Relaxed structures: NiAl(110) on Ti-ended Ti2SnC(0001) (211 MAX structure)

The metal film is strained to fit the substrate, and the learned potential PET-MAD placed it. DFT then relaxed the substrate's upper half and the film's two nearest planes, with the rest of the film rigid.

The substrate's slab alone (10 C, 10 Sn and 20 Ti atoms), relaxed in r2SCAN+rVV10:
40
Lattice="4.7342 2.7333 0 -1.5781 8.1998 0 0 0 31.1594" pbc="T T F"
Sn 0.005 1.819 5.5
Sn 1.583 4.552 5.5
Sn 0.005 7.286 5.5
Sn 3.161 7.286 5.5
Sn 1.583 10.019 5.5
Ti 1.578 0.911 7.999
Ti 0 3.644 7.999
Ti 3.156 3.644 7.999
Ti 1.578 6.378 7.999
Ti 3.156 9.111 7.999
C 0 0 9.098
C 1.578 2.733 9.098
C 0 5.467 9.098
C 3.156 5.467 9.098
C 1.578 8.2 9.098
Ti 0 1.822 10.214
Ti 3.156 1.822 10.214
Ti 1.578 4.556 10.214
Ti 0 7.289 10.214
Ti 3.156 7.289 10.214
Sn 1.578 0.911 12.525
Sn 0 3.644 12.525
Sn 3.156 3.644 12.525
Sn 1.578 6.378 12.525
Sn 3.156 9.111 12.525
Ti 0 1.822 14.842
Ti 3.156 1.822 14.842
Ti 1.578 4.555 14.842
Ti 0 7.288 14.842
Ti 3.156 7.288 14.842
C 0 0 15.992
C 1.578 2.733 15.992
C 0 5.466 15.992
C 3.156 5.467 15.992
C 1.578 8.2 15.992
Ti 1.578 0.911 17.037
Ti 0 3.644 17.037
Ti 3.156 3.644 17.037
Ti 1.578 6.378 17.037
Ti 3.156 9.111 17.037

The strained film alone (16 Al and 16 Ni atoms), relaxed in r2SCAN+rVV10:
32
Lattice="4.7342 2.7333 0 -1.5781 8.1998 0 0 0 31.1594" pbc="T T F"
Al 0.025 0.197 19.08
Al 2.392 1.564 19.08
Al 0.42 4.98 19.08
Al 2.787 6.347 19.08
Ni 0.222 2.588 19.327
Ni 2.59 3.955 19.327
Ni 0.617 7.372 19.327
Ni 2.984 8.738 19.327
Ni 1.209 0.879 21.288
Ni 3.576 2.246 21.288
Al 1.406 3.271 21.278
Ni -0.764 4.296 21.288
Al 3.773 4.637 21.278
Ni 1.603 5.662 21.288
Al -0.566 6.687 21.278
Al 1.801 8.054 21.278
Al 0.025 0.195 23.341
Al 2.392 1.562 23.341
Ni 0.223 2.587 23.341
Ni 2.59 3.953 23.341
Al 0.42 4.978 23.341
Al 2.787 6.345 23.341
Ni 0.617 7.37 23.341
Ni 2.984 8.736 23.341
Ni 1.209 0.878 25.361
Ni 3.576 2.245 25.361
Al 1.406 3.27 25.361
Ni -0.764 4.295 25.361
Al 3.773 4.636 25.361
Ni 1.603 5.662 25.361
Al -0.566 6.687 25.361
Al 1.801 8.053 25.361
